Relaxed crystal structures

SmTiO3Cl (C2/m), relaxed in r2SCAN:
{"group": "C2/m", "cell": {"a": 9.767, "b": 3.945, "c": 10.098, "beta": 106.68}, "sites": [["Sm", "4i", 0.22, 0, 0.2055], ["Ti", "4i", 0.3794, 0, 0.5659], ["O", "4i", 0.1682, 0, 0.4385], ["O", "4i", 0.3519, 0, 0.7408], ["O", "4i", 0.4235, 0, 0.3793], ["Cl", "4i", 0.1124, 0, 0.9033]]}

Pb4Ti3TeO13 (R3m), relaxed in r2SCAN:
{"group": "R3m", "cell": {"a": 7.309, "c": 18.027}, "sites": [["Pb", "3a", 0, 0, 0], ["Pb", "9b", 0.1625, 0.8375, 0.8339], ["Ti", "9b", 0.1649, 0.8351, 0.3371], ["Te", "3a", 0, 0, 0.5045], ["O", "3a", 0, 0, 0.128], ["O", "9b", 0.1253, 0.8747, 0.4449], ["O", "9b", 0.1292, 0.8708, 0.6962], ["O", "9b", 0.2062, 0.7938, 0.2293], ["O", "9b", 0.2084, 0.7916, 0.9821]]}

ThTi2O6 (C2/m), relaxed in r2SCAN:
{"group": "C2/m", "cell": {"a": 9.852, "b": 3.823, "c": 7.05, "beta": 119.07}, "sites": [["Th", "2a", 0, 0, 0], ["Ti", "4i", 0.1765, 0, 0.6062], ["O", "4i", 0.0237, 0, 0.6879], ["O", "4i", 0.2791, 0, 0.4056], ["O", "4i", 0.3439, 0, 0.8899]]}

MgTi2O2(PO4)2 (P21/c), relaxed in r2SCAN:
{"group": "P2_1/c", "cell": {"a": 7.36, "b": 7.404, "c": 7.323, "beta": 119.47}, "sites": [["Mg", "2a", 0, 0, 0], ["Ti", "4e", 0.2665, 0.2225, 0.793], ["P", "4e", 0.2444, 0.6216, 0.9947], ["O", "4e", 0.0593, 0.7481, 0.4134], ["O", "4e", 0.2139, 0.0034, 0.3136], ["O", "4e", 0.2313, 0.1607, 1.0015], ["O", "4e", 0.2592, 0.5083, 0.1768], ["O", "4e", 0.443, 0.7336, 0.0716]]}

DyTiO3Cl (C2/m), relaxed in r2SCAN:
{"group": "C2/m", "cell": {"a": 9.758, "b": 3.886, "c": 9.818, "beta": 106.74}, "sites": [["Dy", "4i", 0.222, 0, 0.2043], ["Ti", "4i", 0.3811, 0, 0.57], ["O", "4i", 0.1684, 0, 0.4351], ["O", "4i", 0.3502, 0, 0.7483], ["O", "4i", 0.4222, 0, 0.3757], ["Cl", "4i", 0.113, 0, 0.9041]]}

LaTiSbO6 (P312), relaxed in r2SCAN:
{"group": "P312", "cell": {"a": 5.225, "c": 5.187}, "sites": [["La", "1a", 0, 0, 0], ["Ti", "1d", "1/3", "2/3", 0.5], ["Sb", "1f", "2/3", "1/3", 0.5], ["O", "6l", 0.0019, 0.3754, 0.289]]}

GaTiSbO6 (P42nm), relaxed in r2SCAN:
{"group": "P4_2nm", "cell": {"a": 4.602, "c": 9.058}, "sites": [["Ga", "2a", 0, 0, 0], ["Ti", "2a", 0, 0, 0.3315], ["Sb", "2a", 0, 0, 0.6674], ["O", "4c", 0.1945, 0.1945, 0.1688], ["O", "4c", 0.1948, 0.1948, 0.499], ["O", "4c", 0.1969, 0.1969, 0.8334]]}
